Relaxed structures from a DFT study of an O vacancy in amorphous In-Ga-Zn oxide (In:Ga:Zn = 3:1:2)

They can include metastable forms and reference structures, such as a clean host or a free molecule. Learned potentials proposed many of the starting structures, and made any amorphous part.

A periodic cell (Ga12In36O95Zn24, charge +2), relaxed in HSE06:
167
Lattice="12.8724 0 0 0 12.8724 0 0 0 12.8724" pbc="T T T"
O 0.683 2.964 0.019
O 9.701 12.059 0.029
O 8.343 9.392 0.124
O 4.547 2.422 0.361
O 8.772 5.036 0.369
Zn 7.946 11.368 0.398
In 2.529 11.982 0.412
In 1.743 7.505 0.466
Zn 2.411 2.07 0.629
O 3.954 10.604 0.558
In 11.683 11.655 0.606
In 6.292 1.387 0.915
Ga 11.922 2.611 0.897
O 11.815 4.705 1.048
Zn 9.747 0.943 1.078
Ga 7.019 5.224 1.099
O 7.41 7.057 1.362
Ga 0.898 4.5 1.491
Ga 5.023 7.416 1.477
Ga 11.924 8.45 1.519
O 11.765 0.665 1.551
O 10.397 7.39 1.666
O 3.234 7.249 1.796
O 6.723 3.492 1.898
O 2.536 3.647 1.857
In 4.554 3.937 1.929
Zn 10.06 4.982 1.873
O 2.233 0.523 2.022
O 6.925 11.047 2.042
O 8.063 1.022 2.087
In 7.562 9.053 2.064
O 11.577 10.169 2.138
O 0.758 8.279 2.227
Zn 4.909 10.61 2.179
O 10.061 2.945 2.34
O 5.456 5.77 2.363
O 5.262 0.324 2.556
O 12.849 2.808 2.586
O 5.595 8.724 2.652
O 1.076 5.381 3.158
In 8.071 2.83 3.265
In 0.457 0.762 3.356
O 9.088 5.449 3.508
In 2.38 8.114 3.493
In 7.062 12.576 3.518
In 3.638 1.042 3.597
O 3.491 9.988 3.628
Ga 11.349 2.995 3.653
In 9.764 7.382 3.787
O 8.716 9.148 3.776
O 4.222 3.107 3.892
Zn 2.187 3.828 4.077
O 0.763 11.683 4.079
In 12.357 9.956 4.174
Zn 5.843 6.031 4.282
O 11.684 7.818 4.343
O 1.899 1.85 4.624
O 8.841 12.036 4.552
O 11.595 1.421 4.666
O 3.829 7.131 4.738
In 5.1 9.001 4.733
O 6.852 1.446 4.849
In 12.826 5.997 4.751
O 6.38 10.836 4.8
O 11.495 4.303 4.943
O 9.109 2.892 5.038
O 6.741 4.461 5.007
Ga 8.196 10.395 5.039
O 1.186 8.969 5.113
O 6.525 7.578 5.196
In 2.371 10.851 5.239
Zn 10.54 12.695 5.211
O 3.615 12.671 5.413
Zn 5.439 3.099 5.452
In 8.703 4.938 5.564
O 1.844 5.092 5.723
O 11.45 11.066 5.82
O 9.307 6.918 5.938
Ga 8.111 1.716 6.156
Ga 3.181 6.268 6.236
Zn 5.196 11.662 6.178
O 4.127 10.011 6.344
In 10.909 2.77 6.391
In 2.574 1.292 6.637
O 9.727 0.98 6.719
O 12.747 6.55 6.793
O 8.449 9.818 6.779
In 7.621 7.733 6.912
O 4.487 2.352 6.986
Zn 10.897 7.092 7.021
O 4.404 5.31 7.2
O 0.474 0.749 7.342
In 0.733 8.518 7.272
Zn 10.257 10.301 7.256
O 1.48 10.633 7.251
O 9.386 4.042 7.394
Zn 0.896 4.943 7.544
O 2.662 7.564 7.492
O 11.472 8.882 7.748
O 6.245 12.104 7.719
O 7.325 2.248 7.752
O 1.953 2.958 7.806
O 12.222 3.605 7.785
Zn 4.354 8.786 7.838
In 12.672 11.731 7.799
O 7.417 5.878 8.103
O 6.263 8.676 8.115
In 5.553 1.106 8.274
Ga 0.398 2.198 8.448
O 3.344 0.323 8.51
O 10.761 11.758 8.537
Zn 9.665 0.61 8.606
In 3.664 3.912 8.578
Ga 7.639 3.95 8.564
Zn 5.571 6.046 8.619
In 7.191 10.525 8.716
O 10.309 6.497 8.8
In 2.783 11.234 8.99
In 10.703 4.368 9.164
O 1.877 5.22 9.313
O 10.527 2.158 9.417
O 5.831 3.962 9.376
O 3.451 9.329 9.434
O 0.504 8.184 9.515
In 2.466 7.272 9.707
Zn 8.604 6.339 9.815
In 11.075 8.227 9.793
O 8.857 9.754 9.777
O 0.836 11.394 9.761
O 8.479 12.622 9.872
O 4.431 6.622 10.008
O 8.739 4.318 10.081
O 5.446 1.12 10.347
O 0.353 1.995 10.259
Zn 3.357 1.066 10.459
O 3.312 3.123 10.556
O 6.104 10.331 10.618
In 10.076 11.398 10.616
O 12.121 4.557 10.698
Ga 11.413 1.748 10.934
Zn 7.52 0.868 11.009
In 1.286 3.933 11.026
O 3.572 11.599 10.963
O 7.554 7.201 11.126
In 0.571 9.668 11.131
O 11.377 9.853 11.051
Zn 0.696 12.826 11.084
Zn 7.534 9.154 11.201
Zn 5.41 12.088 11.218
O 11.633 12.836 11.315
In 5.382 3.293 11.375
O 10.366 6.936 11.381
Zn 5.685 6.619 11.471
In 4.203 9.553 11.513
O 2.311 8.504 11.627
Zn 8.865 3.601 11.937
O 2.231 0.742 12.02
O 7.297 2.452 12.036
In 11.985 5.955 12.221
O 10.53 2.387 12.466
O 6.704 12.653 12.5
O 5.733 5.01 12.597
O 5.163 8.07 12.641
O 1.256 5.545 12.705
O 12.613 7.975 12.698
O 0.688 11.161 12.697
In 8.965 7.277 12.838

A periodic cell (Ga12In36O95Zn24, charge +2), relaxed in r2SCAN:
167
Lattice="12.8724 0 0 0 12.8724 0 0 0 12.8724" pbc="T T T"
O 0.707 2.965 0.037
O 9.702 12.101 0.001
O 8.381 9.41 0.101
O 4.541 2.437 0.365
O 8.795 5.036 0.359
Zn 7.963 11.38 0.378
In 1.772 7.521 0.463
In 2.554 11.992 0.457
Zn 2.442 2.082 0.635
O 3.993 10.606 0.55
In 11.706 11.677 0.576
In 6.303 1.395 0.909
Ga 11.94 2.62 0.904
O 11.822 4.719 1.044
Zn 9.753 0.981 1.09
Ga 7.042 5.224 1.087
O 7.425 7.069 1.343
Ga 0.905 4.519 1.502
Ga 5.067 7.432 1.45
Ga 11.942 8.487 1.491
O 11.785 0.689 1.553
O 10.426 7.408 1.65
O 3.275 7.237 1.781
O 6.722 3.489 1.878
O 2.537 3.65 1.896
In 4.562 3.963 1.946
Zn 10.066 4.959 1.876
O 2.266 0.558 2.042
O 6.939 11.056 2.015
O 8.076 1.026 2.073
In 7.604 9.069 2.056
O 11.568 10.197 2.119
O 0.783 8.356 2.215
Zn 4.928 10.625 2.185
O 10.043 2.941 2.346
O 5.501 5.788 2.352
O 5.266 0.319 2.544
O 12.851 2.856 2.606
O 5.628 8.731 2.642
O 1.113 5.465 3.138
In 8.011 2.826 3.319
In 0.482 0.786 3.352
O 9.081 5.455 3.49
In 2.397 8.082 3.489
In 7.1 12.566 3.503
In 3.699 1.099 3.634
O 3.519 9.989 3.612
Ga 11.327 3.01 3.664
In 9.795 7.383 3.772
O 8.754 9.158 3.778
O 4.238 3.201 3.958
Zn 2.209 3.857 4.075
O 0.794 11.69 4.062
Zn 5.934 6.066 4.237
In 12.393 9.959 4.152
O 11.712 7.841 4.35
O 8.906 12.018 4.525
O 1.92 1.878 4.63
O 11.619 1.43 4.671
O 3.882 7.12 4.71
In 5.13 9.005 4.728
O 6.912 1.403 4.801
In 12.841 6.011 4.757
O 6.415 10.835 4.795
O 11.485 4.329 4.956
O 6.786 4.463 4.974
Ga 8.233 10.399 5.043
O 9.144 2.888 5.056
O 1.225 8.958 5.119
O 6.576 7.587 5.196
In 2.406 10.858 5.226
Zn 10.578 12.697 5.196
O 3.653 12.685 5.423
Zn 5.283 3.468 5.641
In 8.763 4.941 5.573
O 1.859 5.094 5.71
O 11.502 11.086 5.828
O 9.359 6.934 5.93
Ga 8.12 1.681 6.139
Ga 3.223 6.258 6.202
Zn 5.231 11.677 6.169
In 10.935 2.742 6.413
O 4.164 10.02 6.354
In 2.574 1.3 6.64
O 9.742 0.947 6.719
O 12.776 6.556 6.813
O 8.48 9.845 6.796
In 7.676 7.741 6.925
O 4.475 2.39 7.017
Zn 10.936 7.12 7.027
O 4.477 5.211 7.071
Zn 10.29 10.333 7.231
O 1.52 10.649 7.239
O 0.456 0.772 7.328
In 0.775 8.524 7.283
O 9.413 4.035 7.417
Zn 0.917 4.946 7.541
O 2.743 7.541 7.474
O 7.354 2.229 7.744
O 6.29 12.122 7.694
O 1.948 2.978 7.803
O 12.237 3.628 7.797
Zn 4.423 8.768 7.826
O 11.488 8.913 7.755
In 12.691 11.734 7.801
O 7.437 5.849 8.055
O 6.321 8.683 8.142
In 5.567 1.115 8.264
O 3.362 0.339 8.505
Ga 0.403 2.208 8.46
Zn 9.665 0.601 8.606
In 3.67 3.919 8.597
Ga 7.679 3.924 8.556
Zn 5.601 6.001 8.562
O 10.77 11.761 8.561
In 7.263 10.561 8.717
O 10.282 6.533 8.782
In 2.822 11.222 8.959
In 10.719 4.4 9.167
O 1.904 5.22 9.301
O 10.532 2.146 9.418
O 5.858 3.955 9.355
O 3.513 9.313 9.42
O 0.556 8.208 9.485
In 2.497 7.279 9.702
Zn 8.589 6.338 9.791
In 10.928 8.335 9.791
O 8.942 9.692 9.788
O 0.865 11.403 9.752
O 8.446 12.571 9.838
O 4.457 6.546 9.95
O 8.749 4.326 10.088
O 5.463 1.135 10.35
O 0.38 1.997 10.272
Zn 3.373 1.048 10.462
O 3.326 3.112 10.568
O 6.161 10.356 10.606
O 12.135 4.544 10.706
In 10.094 11.431 10.651
Ga 11.438 1.762 10.939
O 3.603 11.613 10.932
Zn 7.537 0.866 10.986
In 1.313 3.934 11.041
O 7.558 7.199 11.106
In 0.591 9.659 11.115
O 11.393 9.889 11.12
Zn 0.742 12.824 11.086
Zn 7.541 9.146 11.2
Zn 5.429 12.102 11.213
O 11.677 12.85 11.332
In 5.401 3.292 11.369
Zn 5.696 6.605 11.425
O 10.376 6.948 11.359
In 4.237 9.571 11.502
O 2.354 8.502 11.615
Zn 8.896 3.596 11.934
O 2.26 0.747 12.033
O 7.329 2.447 12.02
In 12.003 5.977 12.207
O 10.542 2.402 12.467
O 6.721 12.658 12.485
O 5.75 5.022 12.583
O 5.204 8.067 12.602
O 1.28 5.549 12.701
O 12.645 7.993 12.68
O 0.729 11.162 12.693
In 8.988 7.276 12.828

A periodic cell (Ga12In36O95Zn24, charge +2), relaxed in HSE06:
167
Lattice="12.8724 0 0 0 12.8724 0 0 0 12.8724" pbc="T T T"
O 0.71 2.969 0.027
O 8.364 9.39 0.117
O 4.572 2.443 0.371
O 8.793 5.035 0.369
Zn 7.969 11.366 0.379
In 1.769 7.51 0.458
O 3.977 10.627 0.542
In 2.532 11.992 0.465
Zn 2.449 2.078 0.636
In 11.714 11.65 0.603
In 6.312 1.389 0.902
Ga 11.946 2.613 0.898
Zn 9.78 0.941 1.036
O 11.829 4.707 1.041
Ga 7.036 5.214 1.088
O 7.411 7.059 1.341
Ga 5.056 7.42 1.444
O 11.787 0.67 1.534
Ga 0.918 4.505 1.484
Ga 11.951 8.46 1.514
O 10.422 7.405 1.661
O 3.266 7.266 1.781
O 6.746 3.489 1.911
O 2.56 3.654 1.867
Zn 10.069 4.967 1.884
O 8.102 0.997 2.027
In 4.581 3.93 1.976
O 6.934 11.04 2.015
O 2.28 0.546 2.053
In 7.588 9.05 2.057
O 11.607 10.177 2.139
O 0.789 8.297 2.221
Zn 4.928 10.601 2.164
O 5.48 5.775 2.341
O 10.074 2.947 2.354
O 5.294 0.362 2.559
O -0.001 2.812 2.589
O 5.617 8.719 2.638
O 1.086 5.397 3.146
In 8.077 2.757 3.273
In 0.5 0.778 3.367
O 9.101 5.481 3.508
In 2.412 8.127 3.482
In 7.117 12.553 3.485
In 3.708 1.093 3.645
O 3.521 10.005 3.619
Ga 11.371 3.005 3.655
In 9.805 7.394 3.785
O 8.734 9.139 3.768
O 4.221 3.195 3.972
Zn 2.189 3.847 4.069
O 0.8 11.691 4.073
Zn 5.901 6.099 4.232
In 12.398 9.966 4.174
O 11.721 7.839 4.341
O 8.92 11.993 4.492
O 1.929 1.861 4.636
O 11.621 1.434 4.67
In 12.847 6.015 4.75
O 3.865 7.142 4.718
In 5.128 9.027 4.724
O 6.978 1.394 4.754
O 6.42 10.845 4.792
O 11.524 4.317 4.941
O 9.121 2.939 5.047
Ga 8.235 10.392 5.031
O 6.728 4.542 5.057
O 1.227 8.975 5.117
O 6.559 7.621 5.197
In 2.406 10.863 5.239
Zn 10.568 12.703 5.202
O 3.65 12.688 5.428
In 8.707 4.967 5.561
Zn 5.227 3.529 5.678
O 1.852 5.112 5.711
O 11.504 11.085 5.827
O 9.342 6.938 5.946
Ga 8.115 1.727 6.131
Ga 3.205 6.274 6.204
Zn 5.239 11.674 6.172
O 4.163 10.025 6.343
In 10.909 2.789 6.388
O 9.735 0.99 6.704
In 2.576 1.294 6.651
O 12.772 6.566 6.798
O 8.487 9.846 6.781
In 7.657 7.753 6.914
O 4.464 2.38 7.039
Zn 10.927 7.107 7.046
O 4.43 5.201 7.086
Zn 10.3 10.322 7.233
O 1.515 10.641 7.248
O 0.485 0.755 7.349
In 0.77 8.521 7.291
O 9.398 4.06 7.404
Zn 0.908 4.947 7.537
O 2.736 7.552 7.477
O 7.33 2.252 7.726
O 6.283 12.122 7.713
O 1.937 2.976 7.795
O 12.22 3.62 7.787
Zn 4.418 8.795 7.835
O 11.487 8.899 7.774
In 12.702 11.732 7.805
O 7.424 5.87 8.071
O 6.324 8.71 8.123
In 5.565 1.114 8.268
Ga 0.393 2.209 8.448
O 3.362 0.328 8.507
Ga 7.672 3.939 8.546
O 10.787 11.769 8.544
Zn 9.686 0.61 8.591
In 3.643 3.903 8.608
Zn 5.578 5.971 8.563
In 7.257 10.557 8.72
O 10.288 6.524 8.808
In 2.812 11.229 8.976
In 10.713 4.391 9.168
O 1.908 5.217 9.307
O 10.535 2.159 9.419
O 5.846 3.958 9.357
O 3.507 9.33 9.428
O 0.586 8.208 9.477
In 2.505 7.282 9.696
Zn 8.576 6.327 9.792
In 10.91 8.324 9.799
O 8.939 9.711 9.783
O 0.866 11.396 9.758
O 8.484 12.59 9.845
O 4.458 6.579 9.948
O 8.747 4.318 10.077
O 5.471 1.132 10.342
O 0.374 2.012 10.26
Zn 3.38 1.043 10.472
O 3.325 3.111 10.574
O 6.16 10.347 10.605
In 10.116 11.433 10.633
O 12.132 4.564 10.7
Ga 11.442 1.764 10.93
O 3.612 11.617 10.93
Zn 7.538 0.864 10.986
In 1.299 3.938 11.034
O 7.568 7.201 11.116
In 0.591 9.647 11.105
O 11.406 9.881 11.078
Zn 0.729 12.812 11.097
Zn 7.549 9.146 11.199
Zn 5.442 12.093 11.207
O 11.668 12.856 11.313
In 5.404 3.296 11.371
Zn 5.698 6.616 11.432
O 10.381 6.961 11.387
In 4.223 9.578 11.505
O 2.344 8.507 11.621
Zn 8.885 3.603 11.936
O 2.256 0.734 12.041
O 7.322 2.449 12.019
In 11.999 5.974 12.215
O 10.55 2.393 12.464
O 6.732 12.656 12.485
O 5.773 5.016 12.566
O 5.179 8.072 12.604
O 1.273 5.55 12.699
O 12.643 7.983 12.694
O 0.718 11.158 12.691
In 8.981 7.269 12.84
O 9.731 12.043 12.866

A periodic cell (Ga12In36O95Zn24, charge +2), relaxed in r2SCAN:
167
Lattice="12.8724 0 0 0 12.8724 0 0 0 12.8724" pbc="T T T"
O 1.166 3.429 0.002
O 8.34 9.42 0.023
Zn 8.216 11.453 0.323
In 1.838 7.668 0.44
In 2.394 11.882 0.405
O 4.616 2.108 0.513
O 8.758 5.195 0.464
O 4.349 11.302 0.624
Zn 2.49 2.086 0.692
Ga 11.421 1.87 0.924
In 11.524 11.569 0.886
O 12.21 5.383 0.979
In 5.599 0.3 1.06
Zn 10.486 4.613 1.1
Zn 8.114 2.454 1.171
O 7.306 7.258 1.367
Ga 5.117 7.479 1.531
In 4.675 4.036 1.634
Ga 0.757 4.266 1.631
O 10.302 7.521 1.645
Ga 11.936 8.343 1.554
O 3.283 7.249 1.815
Ga 7.486 5.492 1.947
O 9.945 2.78 1.987
O 6.863 3.748 2.014
In 7.545 9.247 2.028
O 7.257 11.279 1.968
O 11.666 0.358 2.062
O 2.191 0.51 2.093
O 2.667 3.615 2.15
O 7.197 1.176 2.307
O 12.539 2.79 2.293
O 0.737 8.072 2.278
O 11.588 10.032 2.293
Zn 4.51 10.653 2.418
O 5.505 5.858 2.486
O 5.541 8.949 2.634
O 4.983 12.545 3.011
O 0.958 5.213 3.257
In 0.434 0.698 3.411
O 8.711 5.565 3.36
Ga 11.013 2.883 3.487
In 2.318 7.941 3.571
In 3.572 1.011 3.732
In 9.685 7.37 3.692
O 3.324 9.846 3.743
In 7.1 12.452 3.69
In 6.787 2.677 3.829
O 8.71 9.176 3.759
O 4.635 2.862 3.981
Zn 2.151 3.827 4.106
O 0.743 11.636 4.222
In 12.314 9.904 4.299
Zn 5.684 6.054 4.4
O 11.581 7.762 4.423
O 11.526 1.478 4.641
O 1.85 1.901 4.663
O 11.107 4.301 4.729
In 12.667 5.934 4.745
O 8.885 11.957 4.721
O 8.778 2.692 4.829
O 3.846 7.079 4.806
In 5.076 9.003 4.799
O 6.4 10.734 4.917
O 6.605 4.47 5.145
O 6.546 7.594 5.118
Ga 8.22 10.293 5.117
O 1.132 8.873 5.218
O 6.663 0.987 5.268
In 8.751 4.78 5.34
Zn 10.579 12.685 5.253
In 2.309 10.782 5.385
O 3.489 12.633 5.561
O 1.903 5.052 5.707
O 9.28 6.789 5.829
Zn 5.017 3.617 5.873
O 11.449 11.069 5.921
Ga 8.123 1.559 6.225
Zn 5.158 11.707 6.192
In 10.903 2.735 6.305
Ga 3.164 6.248 6.311
O 4.098 9.995 6.439
O 9.796 0.976 6.796
In 2.47 1.232 6.75
O 12.705 6.46 6.796
O 8.463 9.663 6.838
Zn 10.853 7.132 6.879
In 7.604 7.572 6.861
O 4.413 2.334 7.136
O 4.455 5.19 7.117
O 9.369 3.987 7.258
Zn 10.234 10.31 7.3
O 0.332 0.77 7.364
In 0.711 8.444 7.353
O 1.429 10.578 7.411
Zn 0.956 4.838 7.459
O 12.218 3.671 7.608
O 2.653 7.51 7.562
O 11.469 8.855 7.699
O 7.358 2.197 7.801
O 1.869 2.926 7.8
O 6.188 12.002 7.792
In 12.636 11.742 7.917
Zn 4.25 8.755 7.965
O 7.374 5.834 8.09
O 6.162 8.499 8.05
In 5.603 1.058 8.29
Ga 0.241 2.23 8.496
Ga 7.615 3.925 8.502
O 3.335 0.298 8.563
In 3.684 3.793 8.611
In 7.105 10.321 8.588
O 10.705 11.748 8.613
Zn 5.562 6.004 8.712
O 10.218 6.545 8.687
Zn 9.849 0.743 8.753
In 10.721 4.467 8.96
O 2.003 5.143 9.138
In 2.702 11.228 9.095
O 10.951 2.215 9.396
O 5.879 3.964 9.408
O 0.502 8.2 9.629
O 3.293 9.238 9.599
In 11.034 8.228 9.727
O 8.762 9.605 9.715
Zn 8.545 6.373 9.766
In 2.395 7.134 9.822
O 8.8 4.343 9.934
O 0.755 11.633 9.917
O 8.546 12.781 9.898
O 4.423 6.639 10.039
O 0.616 2.149 10.28
O 5.577 1.147 10.376
Zn 3.342 0.973 10.508
O 6.093 10.25 10.522
O 3.443 3.014 10.559
O 12.198 4.508 10.561
In 9.854 11.245 10.562
O 11.338 9.877 10.9
O 3.713 11.678 10.9
In 1.596 4.066 10.97
Zn 5.614 12.099 10.971
Ga 11.741 2.583 11.079
Zn 7.717 0.987 11.153
O 7.48 7.079 11.165
Zn 7.428 9.042 11.199
In 0.493 9.821 11.239
Zn 0.571 0.232 11.286
O 10.404 6.914 11.325
In 5.44 3.12 11.449
In 4.25 9.656 11.531
Zn 5.573 6.477 11.612
O 1.593 6.242 11.71
Zn 8.835 3.95 11.799
In 12.271 6.167 11.919
O 2.284 0.739 12.117
O 11.961 1.078 12.208
O 7.511 2.571 12.16
O 2.306 9.445 12.304
O 10.589 3.19 12.437
O 6.844 12.58 12.387
O 5.23 4.842 12.602
O 5.086 8.089 12.64
O 9.913 11.944 12.552
O 12.664 8.174 12.692
O 0.443 11.411 12.737
In 8.981 7.31 12.825

A periodic cell (Ga12In36O95Zn24, charge +2), relaxed in HSE06:
167
Lattice="12.8724 0 0 0 12.8724 0 0 0 12.8724" pbc="T T T"
O 1.196 3.445 0.001
O 8.332 9.421 0.036
Zn 8.248 11.464 0.338
In 2.46 11.915 0.315
In 1.826 7.617 0.428
O 4.636 2.123 0.512
O 8.753 5.2 0.467
Zn 2.507 2.095 0.709
O 4.376 11.393 0.673
Ga 11.421 1.844 0.921
In 11.585 11.543 0.896
O 12.197 5.355 0.971
In 5.616 0.337 1.1
Zn 10.474 4.58 1.085
Zn 8.101 2.481 1.188
O 7.322 7.275 1.378
Ga 5.125 7.513 1.521
In 4.683 4.067 1.596
Ga 0.749 4.249 1.623
Ga 11.951 8.311 1.577
O 10.299 7.531 1.651
O 3.295 7.308 1.797
Ga 7.486 5.51 1.949
O 9.958 2.76 1.988
O 6.847 3.768 2.038
In 7.549 9.264 2.03
O 7.314 11.296 2.001
O 11.697 0.335 2.052
O 2.214 0.525 2.091
O 2.707 3.643 2.144
O 7.202 1.2 2.333
O 12.545 2.762 2.263
O 0.74 7.939 2.276
O 11.665 10.014 2.3
Zn 4.53 10.699 2.439
O 5.5 5.882 2.46
O 5.548 8.977 2.627
O 5.016 12.579 3.052
O 0.91 5.126 3.268
In 0.456 0.683 3.401
O 8.686 5.591 3.376
Ga 11.051 2.881 3.47
In 2.336 7.998 3.546
In 3.57 1.005 3.749
In 9.676 7.376 3.691
O 3.327 9.876 3.74
In 7.127 12.47 3.707
In 6.76 2.686 3.845
O 8.694 9.165 3.765
O 4.624 2.836 4.043
Zn 2.157 3.802 4.101
O 0.742 11.643 4.238
In 12.308 9.923 4.319
Zn 5.673 6.065 4.379
O 11.573 7.758 4.394
O 11.523 1.488 4.638
O 1.845 1.876 4.664
O 11.102 4.302 4.7
In 12.649 5.942 4.702
O 8.893 11.945 4.723
O 8.747 2.727 4.849
O 3.827 7.1 4.79
In 5.08 9.018 4.783
O 6.404 10.74 4.917
O 6.515 7.599 5.134
Ga 8.218 10.29 5.119
O 6.578 4.482 5.151
O 1.126 8.894 5.194
O 6.684 0.996 5.279
In 8.714 4.799 5.341
Zn 10.57 12.697 5.271
In 2.306 10.792 5.389
O 3.475 12.638 5.583
O 1.927 5.036 5.695
O 9.261 6.792 5.838
Zn 5.011 3.598 5.906
O 11.439 11.063 5.922
Ga 8.113 1.603 6.247
Zn 5.161 11.709 6.188
In 10.873 2.77 6.271
Ga 3.164 6.244 6.287
O 4.093 9.999 6.402
O 12.711 6.457 6.74
O 9.788 1.012 6.796
In 2.465 1.217 6.771
O 8.458 9.659 6.836
Zn 10.851 7.107 6.878
In 7.586 7.587 6.858
O 4.44 5.19 7.133
O 4.412 2.316 7.188
O 9.358 4.005 7.251
In 0.715 8.438 7.318
Zn 10.234 10.286 7.313
O 0.358 0.744 7.397
Zn 0.949 4.822 7.421
O 1.417 10.571 7.411
O 2.638 7.496 7.537
O 12.203 3.66 7.587
O 11.482 8.831 7.688
O 7.341 2.224 7.822
O 1.858 2.912 7.792
O 6.178 12.011 7.799
Zn 4.231 8.758 7.915
In 12.636 11.728 7.921
O 6.147 8.524 8.03
O 7.371 5.865 8.112
In 5.615 1.052 8.325
Ga 0.22 2.227 8.489
Ga 7.603 3.954 8.518
O 3.323 0.275 8.597
In 3.658 3.791 8.6
In 7.07 10.329 8.599
O 10.714 11.74 8.605
Zn 9.868 0.74 8.748
Zn 5.542 6.005 8.723
O 10.263 6.521 8.7
In 10.72 4.442 8.955
O 1.989 5.133 9.126
In 2.67 11.235 9.127
O 10.976 2.216 9.389
O 5.875 3.986 9.424
O 3.265 9.251 9.525
O 0.515 8.178 9.605
In 11.131 8.171 9.714
O 8.707 9.665 9.724
Zn 8.576 6.381 9.774
In 2.378 7.113 9.797
O 8.809 4.346 9.931
O 0.736 11.621 9.926
O 8.607 12.811 9.944
O 4.417 6.714 10.044
O 0.615 2.164 10.271
O 5.542 1.121 10.402
Zn 3.321 1.028 10.481
O 3.444 3.05 10.548
O 6.051 10.252 10.526
O 12.181 4.502 10.57
In 9.872 11.228 10.555
O 11.364 9.853 10.831
In 1.582 4.065 10.963
O 3.638 11.597 10.988
Ga 11.741 2.583 11.079
Zn 5.53 12.069 11.092
Zn 7.693 0.967 11.177
O 7.503 7.095 11.168
Zn 7.418 9.065 11.213
Zn 0.57 0.237 11.279
O 10.416 6.925 11.333
In 0.494 9.803 11.252
In 5.438 3.119 11.443
In 4.228 9.539 11.423
Zn 5.595 6.481 11.607
O 1.565 6.223 11.692
Zn 8.825 3.944 11.796
In 12.256 6.149 11.934
O 2.284 0.781 12.089
O 11.965 1.078 12.201
O 7.498 2.576 12.164
O 2.309 9.323 12.222
O 10.574 3.163 12.431
O 6.842 12.58 12.424
O 5.232 4.841 12.575
O 5.122 8.1 12.628
O 9.974 11.858 12.562
O 12.659 8.16 12.705
O 0.505 11.384 12.746
In 8.986 7.323 12.83
